Relaxed structures from a DFT study of these cases:
- an inhibitor layer of butanethiol (bound by BuSH + OH* → C4H9S* + H2O) on a disordered RuO2 layer on Ru(0001), with 3.8 OH per nm² (a model of ruthenium's native oxide)
- a full inhibitor layer of butanethiol (bound by BuSH + OH* → C4H9S* + H2O) on a disordered RuO2 layer on Ru(0001), with 3.8 OH per nm² (a model of ruthenium's native oxide)

They can include metastable forms and reference structures, such as a clean host or a free molecule. Learned potentials proposed many of the starting structures, and made any amorphous part.

A slab (C24H54O29Ru91S6, net moment 4.1 μB), relaxed in r2SCAN+rVV10 with the first 25 atoms held:
204
Lattice="13.485 0 0 -6.7425 11.6784 0 0 0 30" pbc="T T F"
Ru 1.348 0.779 6
Ru 4.045 0.779 6
Ru 6.742 0.779 6
Ru 9.439 0.779 6
Ru 12.136 0.779 6
Ru 0 3.114 6
Ru 2.697 3.114 6
Ru 5.394 3.114 6
Ru 8.091 3.114 6
Ru 10.788 3.114 6
Ru -1.349 5.45 6
Ru 1.348 5.45 6
Ru 4.045 5.45 6
Ru 6.742 5.45 6
Ru 9.439 5.45 6
Ru -2.697 7.786 6
Ru 0 7.786 6
Ru 2.697 7.786 6
Ru 5.394 7.786 6
Ru 8.091 7.786 6
Ru -4.046 10.121 6
Ru -1.349 10.121 6
Ru 1.348 10.121 6
Ru 4.045 10.121 6
Ru 6.742 10.121 6
Ru 5.389 1.559 8.035
Ru 1.344 3.902 8.03
Ru 6.741 3.871 8.039
Ru 9.422 3.872 8.023
Ru -2.674 6.229 8.01
Ru -0.015 6.245 8.032
Ru 5.392 6.229 8.048
Ru 8.083 6.251 8.024
Ru -4.047 8.55 8.041
Ru -1.343 8.572 8.045
Ru 1.354 8.568 8.035
Ru 6.745 8.562 8.024
Ru -5.371 10.919 8.04
Ru -2.707 10.892 8.042
Ru 0.006 1.541 8.06
Ru 8.091 1.537 8.084
Ru 10.776 1.528 8.088
Ru 2.682 1.564 8.076
Ru -1.361 3.894 8.052
Ru 4.044 3.9 8.059
Ru 2.723 6.239 8.053
Ru 4.07 8.593 8.082
Ru -0.011 10.9 8.074
Ru 2.712 10.888 8.1
Ru 5.388 10.912 8.065
Ru 9.435 5.433 9.988
Ru 1.339 5.522 10.039
Ru 6.83 10.213 10.045
Ru 6.666 0.763 10.145
Ru 4.046 0.871 10.146
Ru 8.116 3.042 10.127
Ru 5.372 3.093 10.11
Ru 10.739 3.09 10.071
Ru -0.024 3.173 10.065
Ru 2.605 3.162 10.145
Ru 6.77 5.402 10.051
Ru 4.086 5.474 10.149
Ru -2.696 7.729 10.076
Ru -0.017 7.793 10.114
Ru 2.761 7.793 10.115
Ru 8.157 7.781 10.143
Ru 1.242 10.024 10.145
Ru -3.984 10.052 10.112
Ru 1.314 0.83 10.177
Ru 12.172 0.838 10.179
Ru 9.407 0.856 10.25
Ru -1.299 5.452 10.176
Ru 5.409 7.708 10.163
Ru -1.319 10.12 10.163
Ru 4.244 10.071 10.288
O 2.579 10.731 11.406
O -0.671 4.228 11.719
O -2.781 9.817 11.848
O 8.798 2.133 11.889
O 9.468 5.101 11.868
O 4.031 1.356 12.04
O 6.791 5.113 11.986
O 1.205 5.96 12.037
O 6.502 0.598 12.105
O 12.067 1.17 12.133
O 2.229 3.409 12.099
O 5.535 7.506 12.131
O 2.944 7.931 12.089
O 1.335 0.992 12.22
O 8.405 7.615 12.202
Ru 6.816 8.952 12.229
O 5.084 10.005 12.217
O 4.122 5.321 12.344
Ru 4.119 3.298 12.353
Ru 6.535 11.39 12.412
Ru -3.879 11.513 12.365
Ru -0.276 7.371 12.63
Ru -3.018 7.936 12.627
Ru -2.197 5.4 12.676
Ru 1.647 9.311 12.654
Ru -0.86 10.451 12.816
Ru 7.03 2.336 12.903
O -5.368 10.238 12.891
O 10.861 3.548 13.179
Ru 0.825 4.41 13.173
Ru 8.188 5.779 13.152
Ru 5.761 6.086 13.377
Ru 2.641 6.395 13.359
O -1.427 8.602 13.531
O 5.445 3.132 13.609
O 8.049 3.929 13.832
O -0.596 5.732 13.761
O -3.431 6.401 13.809
O 1.215 7.778 13.825
O 0.677 10.414 13.812
Ru 11.818 2.007 14.007
Ru 9.402 2.483 13.98
O -0.04 2.97 13.999
O 10.303 0.802 14.105
S -2.51 11.38 14.282
O 7.194 6.569 14.573
H 4.482 10.379 14.642
H -3.693 9.319 14.735
S 13.107 0.15 14.763
S 4.334 7.293 14.785
S 7.509 1.417 14.948
S 2.342 4.623 14.871
H -2.117 4.965 15.321
C -3.133 10.037 15.347
C 5.232 10.564 15.41
H 5.84 9.66 15.506
H -2.256 9.525 15.747
H 6.845 3.557 15.812
H -0.027 6.498 15.811
H 4.804 2.128 15.918
H -4.826 11.2 15.942
H 2.654 11.257 15.87
S 10.664 2.754 15.954
H 8.87 4.993 15.993
C 6.882 2.549 16.23
C -2.531 4.531 16.227
H 1.548 7.136 16.169
C 1.411 5.011 16.402
H 4.148 5.508 16.405
C 4.6 6.5 16.416
C -4.035 10.619 16.424
H 0.653 4.221 16.452
C 0.812 6.4 16.503
H 5.685 6.376 16.469
H -3.639 6.321 16.555
H 2.862 9.685 16.595
C 5.528 2.077 16.736
C 9.687 5.244 16.677
H 8.31 8.806 16.68
C 3.076 10.749 16.74
C 4.585 10.981 16.738
H 11.51 0.365 16.924
H 5.594 1.022 17.031
H 7.637 2.524 17.025
H -1.758 4.568 17.003
H -3.46 11.318 17.041
H 2.124 4.834 17.214
H -0.648 8.547 17.296
C -4.659 9.541 17.312
H 3.053 7.603 17.443
H 2.936 2.45 17.569
H 4.98 3.957 17.616
C 4.106 7.344 17.578
H -2.926 8.259 17.629
H 4.657 8.29 17.591
H 5.059 10.449 17.571
H 7.144 5.019 17.843
C 5.028 2.905 17.914
C 0.369 6.739 17.924
H 0.972 8.815 17.917
H -5.429 10.013 17.931
H 1.327 11.162 17.959
C 2.414 11.261 18.01
C 9.285 4.939 18.114
C 0.064 8.225 18.06
H 9.389 0.642 18.16
H -0.511 6.144 18.195
H 7.864 6.574 18.237
C -3.644 8.841 18.209
H 9.286 3.855 18.277
C 3.657 2.442 18.391
C 7.912 5.502 18.45
H 1.155 6.459 18.636
H 5.749 2.857 18.738
H 3.702 1.42 18.776
H 10.041 5.35 18.794
H -3.078 9.571 18.795
H 3.691 5.712 18.92
C 4.274 6.641 18.921
H -4.128 8.157 18.908
H 2.758 10.718 18.895
H -0.352 8.472 19.038
H 5.319 6.343 19.054
H 3.27 3.079 19.189
H 7.654 5.351 19.5
H 2.789 7.83 19.963
C 3.833 7.527 20.078
H 4.435 8.439 20.12
H 3.931 7.017 21.038

A slab (H6O35Ru91, net moment 3.8 μB), relaxed in r2SCAN+rVV10 with the first 25 atoms held:
132
Lattice="13.485 0 0 -6.7425 11.6784 0 0 0 30" pbc="T T F"
Ru 1.348 0.779 6
Ru 4.045 0.779 6
Ru 6.742 0.779 6
Ru 9.439 0.779 6
Ru 12.136 0.779 6
Ru 0 3.114 6
Ru 2.697 3.114 6
Ru 5.394 3.114 6
Ru 8.091 3.114 6
Ru 10.788 3.114 6
Ru -1.349 5.45 6
Ru 1.348 5.45 6
Ru 4.045 5.45 6
Ru 6.742 5.45 6
Ru 9.439 5.45 6
Ru -2.697 7.786 6
Ru 0 7.786 6
Ru 2.697 7.786 6
Ru 5.394 7.786 6
Ru 8.091 7.786 6
Ru -4.046 10.121 6
Ru -1.349 10.121 6
Ru 1.348 10.121 6
Ru 4.045 10.121 6
Ru 6.742 10.121 6
Ru 5.387 1.56 8.03
Ru 1.338 3.899 8.026
Ru 4.035 3.902 8.041
Ru 9.432 3.879 8.013
Ru -2.68 6.225 8.022
Ru -0.018 6.245 8.034
Ru -4.043 8.545 8.04
Ru -1.345 8.57 8.05
Ru 1.354 8.567 8.036
Ru 6.744 8.559 8.016
Ru -5.374 10.916 8.038
Ru -2.701 10.889 8.039
Ru 0.006 1.537 8.068
Ru 8.098 1.547 8.067
Ru 10.782 1.544 8.072
Ru 2.667 1.565 8.073
Ru -1.359 3.895 8.057
Ru 6.745 3.881 8.062
Ru 2.73 6.236 8.053
Ru 5.411 6.208 8.074
Ru 8.074 6.237 8.054
Ru 4.073 8.59 8.067
Ru -0.001 10.893 8.059
Ru 2.714 10.888 8.103
Ru 5.393 10.913 8.068
Ru 9.439 5.419 10.035
Ru 1.346 5.528 10.029
Ru 6.683 0.755 10.113
Ru 4.034 0.871 10.102
Ru 5.384 3.088 10.106
Ru 8.096 3.059 10.114
Ru 10.741 3.093 10.057
Ru -0.031 3.188 10.075
Ru 2.604 3.169 10.135
Ru 6.775 5.36 10.147
Ru -2.687 7.738 10.087
Ru 5.431 7.697 10.143
Ru -0.015 7.797 10.114
Ru 2.776 7.793 10.1
Ru 8.167 7.781 10.125
Ru 1.251 10.029 10.148
Ru -3.991 10.065 10.104
Ru 6.824 10.252 10.062
Ru 1.309 0.83 10.224
Ru 12.166 0.811 10.181
Ru 9.433 0.85 10.201
Ru -1.302 5.439 10.168
Ru 4.102 5.455 10.159
Ru -1.3 10.126 10.157
Ru 4.257 10.051 10.284
O 2.611 10.768 11.385
O -0.589 4.276 11.768
O -2.715 9.89 11.818
O 6.573 0.575 12.038
O 3.988 1.312 11.978
O 8.876 2.187 11.952
O 9.505 5.117 11.953
O 1.194 6.092 11.997
O 5.7 7.39 12.043
O 2.243 3.473 12.103
O 8.462 7.661 12.121
O 2.992 7.962 12.073
O 11.895 1.11 12.202
Ru 6.825 8.925 12.245
O 5.084 9.961 12.235
O 1.297 1.021 12.257
Ru 4.114 3.272 12.345
O 6.884 4.802 12.284
Ru -3.916 11.508 12.344
O 4.16 5.29 12.4
Ru 6.528 11.362 12.376
Ru 6.852 2.474 12.458
Ru -2.989 8.045 12.628
Ru -2.15 5.511 12.708
Ru -0.269 7.496 12.677
Ru 1.695 9.374 12.668
Ru -0.8 10.447 12.789
O -5.398 10.262 12.909
Ru 0.861 4.554 13.151
O 10.996 3.684 13.308
Ru 8.251 5.873 13.252
Ru 2.67 6.452 13.252
Ru 5.792 5.989 13.484
O 5.333 2.749 13.56
O -1.426 8.708 13.589
Ru 12.061 2.098 13.814
Ru 9.311 2.795 13.773
O -0.539 5.835 13.785
O -3.389 6.548 13.815
O 1.306 7.833 13.82
O 0.771 10.564 13.796
O -2.446 11.258 13.861
O 0.116 3.02 14.027
H 7.741 0.778 14.124
H 4.538 0.473 14.153
O 7.645 1.748 14.23
O 8.432 4.298 14.341
O 7.136 7.061 14.312
O 12.896 0.296 14.381
O 4.282 6.99 14.423
O 2.275 4.912 14.597
H 5.481 11.428 14.807
O 10.539 1.919 14.882
H 6.39 4.178 15.02
O 5.67 4.828 14.987
H 4.227 6.596 15.306
H 1.848 5.23 15.405

A slab (C20H46O30Ru91S5, net moment 4 μB), relaxed in r2SCAN+rVV10 with the first 25 atoms held:
192
Lattice="13.485 0 0 -6.7425 11.6784 0 0 0 30" pbc="T T F"
Ru 1.348 0.779 6
Ru 4.045 0.779 6
Ru 6.742 0.779 6
Ru 9.439 0.779 6
Ru 12.136 0.779 6
Ru 0 3.114 6
Ru 2.697 3.114 6
Ru 5.394 3.114 6
Ru 8.091 3.114 6
Ru 10.788 3.114 6
Ru -1.349 5.45 6
Ru 1.348 5.45 6
Ru 4.045 5.45 6
Ru 6.742 5.45 6
Ru 9.439 5.45 6
Ru -2.697 7.786 6
Ru 0 7.786 6
Ru 2.697 7.786 6
Ru 5.394 7.786 6
Ru 8.091 7.786 6
Ru -4.046 10.121 6
Ru -1.349 10.121 6
Ru 1.348 10.121 6
Ru 4.045 10.121 6
Ru 6.742 10.121 6
Ru 5.39 1.56 8.035
Ru 1.343 3.9 8.03
Ru 6.74 3.87 8.038
Ru 9.421 3.875 8.024
Ru -2.674 6.228 8.013
Ru -0.018 6.245 8.034
Ru 2.72 6.239 8.049
Ru 5.394 6.231 8.047
Ru 8.086 6.251 8.025
Ru -4.047 8.55 8.04
Ru -1.343 8.572 8.047
Ru 1.352 8.568 8.035
Ru 6.744 8.561 8.023
Ru -5.372 10.92 8.04
Ru -2.707 10.891 8.041
Ru 0.004 1.542 8.064
Ru 8.092 1.537 8.084
Ru 10.777 1.528 8.088
Ru 2.682 1.564 8.075
Ru -1.36 3.895 8.054
Ru 4.044 3.898 8.056
Ru 4.071 8.593 8.084
Ru -0.011 10.901 8.072
Ru 2.712 10.887 8.099
Ru 5.387 10.914 8.066
Ru 6.768 5.404 10.046
Ru 9.435 5.433 9.997
Ru 1.337 5.521 10.037
Ru 6.828 10.21 10.042
Ru 6.669 0.764 10.145
Ru 4.047 0.867 10.143
Ru 8.118 3.041 10.129
Ru 5.37 3.093 10.108
Ru 10.738 3.089 10.07
Ru -0.026 3.175 10.07
Ru 2.606 3.16 10.146
Ru 4.085 5.474 10.134
Ru -2.696 7.729 10.077
Ru -0.018 7.793 10.118
Ru 2.761 7.791 10.108
Ru 8.158 7.781 10.141
Ru 1.242 10.025 10.143
Ru -3.983 10.052 10.11
Ru 1.314 0.828 10.177
Ru 12.171 0.839 10.186
Ru 9.409 0.856 10.249
Ru -1.3 5.451 10.182
Ru 5.409 7.708 10.167
Ru -1.317 10.123 10.164
Ru 4.242 10.07 10.286
O 2.579 10.729 11.408
O -0.683 4.227 11.733
O -2.78 9.816 11.844
O 8.825 2.145 11.887
O 9.471 5.105 11.883
O 4.036 1.348 12.04
O 6.791 5.114 11.995
O 1.185 5.959 12.041
O 6.517 0.606 12.106
O 12.058 1.169 12.147
O 2.218 3.402 12.093
O 2.949 7.929 12.085
O 1.336 0.985 12.223
O 5.552 7.498 12.151
O 8.411 7.619 12.196
Ru 6.833 8.953 12.223
O 5.088 9.995 12.212
O 4.105 5.31 12.303
Ru 4.11 3.278 12.352
Ru 6.533 11.391 12.413
Ru -3.876 11.508 12.369
Ru -0.286 7.373 12.644
Ru -3.017 7.942 12.632
Ru 1.642 9.309 12.649
Ru -2.196 5.413 12.696
Ru -0.857 10.455 12.813
Ru 7.058 2.339 12.902
O -5.365 10.24 12.888
Ru 0.823 4.406 13.184
Ru 8.179 5.794 13.165
O 10.88 3.58 13.255
Ru 5.734 6.028 13.328
Ru 2.633 6.371 13.29
O -1.428 8.613 13.543
O 5.469 3.154 13.579
O 8.058 3.941 13.838
O -0.589 5.735 13.786
O -3.442 6.418 13.818
O 1.233 7.772 13.818
O 0.684 10.426 13.803
Ru 11.819 2.002 14.028
Ru 9.415 2.5 14.014
O -0.016 2.943 14.027
O 10.29 0.811 14.157
H 4.371 7.917 14.276
S -2.496 11.394 14.275
O 4.266 6.967 14.439
O 7.124 6.632 14.522
H 4.408 10.347 14.482
S 13.05 0.069 14.765
S 2.416 4.612 14.833
H -3.677 9.344 14.786
S 7.505 1.447 14.971
C 5.123 10.467 15.299
H -2.029 4.953 15.392
H 5.716 9.549 15.393
C -3.109 10.076 15.374
H 2.502 10.751 15.637
H 4.802 2.084 15.839
H 6.822 3.61 15.752
H 0.328 6.65 15.813
H -2.229 9.573 15.778
H 8.927 5.06 15.902
S 10.673 2.757 15.988
H -4.782 11.275 15.959
C 6.848 2.617 16.203
C -2.51 4.531 16.272
C 1.572 5 16.406
H 1.902 7.117 16.425
C -3.995 10.693 16.446
H 0.76 4.266 16.464
H -3.579 6.352 16.537
C 9.702 5.281 16.641
C 1.072 6.419 16.578
H 2.839 9.35 16.642
C 2.937 10.441 16.591
C 4.411 10.843 16.6
H 11.204 0.247 16.734
C 5.482 2.162 16.691
H 8.312 8.913 16.745
H 7.58 2.62 17.018
H -3.404 11.395 17.045
H 5.566 1.157 17.121
H -1.786 4.55 17.094
H 2.304 4.751 17.178
H 4.729 4.092 17.253
H -0.551 8.446 17.393
C -4.627 9.642 17.358
H 2.857 2.39 17.475
H 4.932 10.403 17.457
H 7.082 5.275 17.569
H 9.042 0.513 17.679
C 4.887 3.114 17.722
H -2.92 8.319 17.658
H 1.096 10.899 17.651
C 2.166 11.106 17.723
C 9.177 4.992 18.041
C 0.47 6.624 17.965
H -5.373 10.14 17.985
H -0.41 5.981 18.079
H 7.886 6.731 18.123
H 9.093 3.909 18.191
C 0.089 8.078 18.2
H 0.979 8.707 18.221
C -3.613 8.927 18.244
C 3.575 2.578 18.279
C 7.824 5.651 18.276
H 5.6 3.275 18.539
H 1.184 6.301 18.732
H 2.511 10.771 18.706
H 3.734 1.632 18.804
H 9.904 5.344 18.782
H -3.018 9.648 18.811
H 3.118 3.274 18.986
H -4.102 8.264 18.959
H -0.445 8.213 19.143
H 7.454 5.472 19.287
